Relaxed structures from a DFT study of N at the (11-22)[1-100] symmetric tilt grain boundary in hcp Ru

They can include metastable forms and reference structures, such as a clean host or a free molecule. Learned potentials proposed many of the starting structures, and made any amorphous part.

A slab (NRu176, net moment 0.1 μB), relaxed in r2SCAN with the first 24 atoms held:
177
Lattice="9.3673 5.0477 0 0 10.0955 0 0 0 36.82" pbc="T T F"
Ru 3.11 3.058 16.586
Ru 3.917 5.582 16.586
Ru 8.601 5.582 16.586
Ru 3.11 8.106 16.586
Ru 7.793 8.106 16.586
Ru 3.917 10.629 16.586
Ru 8.601 10.63 16.586
Ru 7.793 13.153 16.586
Ru 0.765 2.327 17.836
Ru 1.579 4.851 17.836
Ru 6.262 4.851 17.836
Ru 0.765 7.375 17.836
Ru 5.448 7.375 17.836
Ru 1.579 9.899 17.836
Ru 6.262 9.899 17.836
Ru 5.448 12.423 17.836
Ru 3.112 3.066 19.086
Ru 3.915 5.59 19.086
Ru 8.599 5.59 19.086
Ru 3.112 8.114 19.086
Ru 7.795 8.114 19.086
Ru 3.915 10.637 19.086
Ru 8.599 10.637 19.086
Ru 7.795 13.161 19.086
N 0.22 0.952 5.662
Ru 0.811 9.426 6.429
Ru 1.552 2.026 6.487
Ru 0.796 4.535 6.515
Ru 5.479 4.517 6.492
Ru 1.58 6.987 6.489
Ru 6.189 7.069 6.496
Ru 5.463 9.568 6.505
Ru 6.202 12.086 6.492
Ru 8.539 6.305 7.34
Ru 3.177 3.849 7.471
Ru 3.891 6.358 7.483
Ru 3.138 8.873 7.465
Ru 7.811 8.872 7.481
Ru 3.869 11.409 7.465
Ru 8.565 11.368 7.47
Ru 7.795 13.845 7.496
Ru 5.442 3.065 8.644
Ru 6.276 5.59 8.634
Ru 1.569 10.621 8.641
Ru 0.753 3.05 8.66
Ru 1.587 5.565 8.655
Ru 0.766 8.094 8.651
Ru 5.454 8.114 8.658
Ru 6.261 10.638 8.651
Ru 8.593 4.89 9.746
Ru 3.119 2.357 9.759
Ru 3.899 4.884 9.771
Ru 3.128 7.411 9.769
Ru 7.812 7.415 9.757
Ru 3.891 9.935 9.757
Ru 8.572 9.928 9.764
Ru 7.82 12.458 9.762
Ru 0.78 1.608 10.924
Ru 1.567 4.132 10.937
Ru 6.25 4.133 10.93
Ru 0.778 6.651 10.936
Ru 5.465 6.655 10.93
Ru 1.562 9.182 10.928
Ru 6.249 9.181 10.932
Ru 5.462 11.701 10.931
Ru 7.808 5.951 12.045
Ru 3.907 3.429 12.05
Ru 3.12 5.953 12.055
Ru 3.904 8.477 12.055
Ru 8.589 8.476 12.054
Ru 3.122 11.001 12.051
Ru 7.804 11.002 12.057
Ru 8.591 13.524 12.051
Ru 1.559 2.682 13.209
Ru 0.783 5.209 13.208
Ru 5.467 5.208 13.21
Ru 1.561 7.734 13.213
Ru 6.244 7.731 13.21
Ru 0.783 10.256 13.209
Ru 5.466 10.258 13.21
Ru 6.245 12.782 13.212
Ru 3.119 4.49 14.332
Ru 7.803 4.493 14.331
Ru 3.91 7.013 14.332
Ru 8.593 7.011 14.331
Ru 3.119 9.539 14.332
Ru 7.803 9.538 14.332
Ru 3.909 12.06 14.333
Ru 8.592 12.064 14.332
Ru 1.579 1.246 15.514
Ru 0.765 3.768 15.511
Ru 5.448 3.768 15.511
Ru 1.579 6.293 15.513
Ru 6.263 6.292 15.513
Ru 0.765 8.816 15.511
Ru 5.448 8.815 15.512
Ru 6.263 11.341 15.514
Ru 1.58 1.254 20.163
Ru 0.762 3.777 20.164
Ru 5.446 3.777 20.164
Ru 1.581 6.301 20.163
Ru 6.264 6.301 20.162
Ru 0.762 8.825 20.164
Ru 5.446 8.825 20.163
Ru 6.264 11.35 20.163
Ru 3.121 4.498 21.344
Ru 7.805 4.498 21.344
Ru 3.908 7.021 21.343
Ru 8.592 7.021 21.343
Ru 3.121 9.545 21.344
Ru 7.804 9.545 21.344
Ru 3.908 12.069 21.343
Ru 8.592 12.069 21.343
Ru 1.563 2.693 22.461
Ru 0.782 5.217 22.462
Ru 5.466 5.217 22.462
Ru 1.563 7.74 22.461
Ru 6.247 7.74 22.461
Ru 0.782 10.265 22.462
Ru 5.466 10.265 22.462
Ru 6.247 12.788 22.461
Ru 3.906 3.427 23.619
Ru 3.122 5.951 23.62
Ru 7.806 5.951 23.62
Ru 3.906 8.475 23.619
Ru 8.59 8.475 23.619
Ru 3.122 10.999 23.62
Ru 7.806 10.999 23.62
Ru 8.59 13.523 23.619
Ru 0.784 1.631 24.755
Ru 1.56 4.155 24.753
Ru 6.243 4.155 24.753
Ru 0.784 6.679 24.755
Ru 5.467 6.679 24.755
Ru 1.56 9.202 24.754
Ru 6.243 9.203 24.753
Ru 5.467 11.727 24.755
Ru 3.12 2.345 25.89
Ru 3.908 4.868 25.89
Ru 8.592 4.868 25.89
Ru 3.12 7.392 25.89
Ru 7.804 7.393 25.89
Ru 3.908 9.916 25.89
Ru 8.592 9.916 25.89
Ru 7.804 12.44 25.89
Ru 0.791 3.091 27.051
Ru 5.474 3.091 27.051
Ru 1.554 5.615 27.053
Ru 6.238 5.615 27.053
Ru 0.791 8.139 27.051
Ru 5.474 8.139 27.051
Ru 1.554 10.663 27.053
Ru 6.238 10.663 27.053
Ru 3.105 3.794 28.172
Ru 3.923 6.319 28.173
Ru 8.607 6.319 28.172
Ru 3.105 8.842 28.172
Ru 7.789 8.842 28.172
Ru 3.923 11.366 28.173
Ru 8.607 11.367 28.173
Ru 7.789 13.89 28.172
Ru 1.546 2.014 29.344
Ru 0.8 4.538 29.342
Ru 5.484 4.538 29.342
Ru 1.546 7.061 29.344
Ru 6.229 7.061 29.344
Ru 0.8 9.586 29.342
Ru 5.484 9.586 29.342
Ru 6.229 12.109 29.344
Ru 3.881 2.729 30.32
Ru 3.148 5.249 30.32
Ru 7.832 5.249 30.32
Ru 3.881 7.777 30.32
Ru 8.565 7.777 30.32
Ru 3.148 10.297 30.32
Ru 7.831 10.297 30.32
Ru 8.564 12.825 30.32
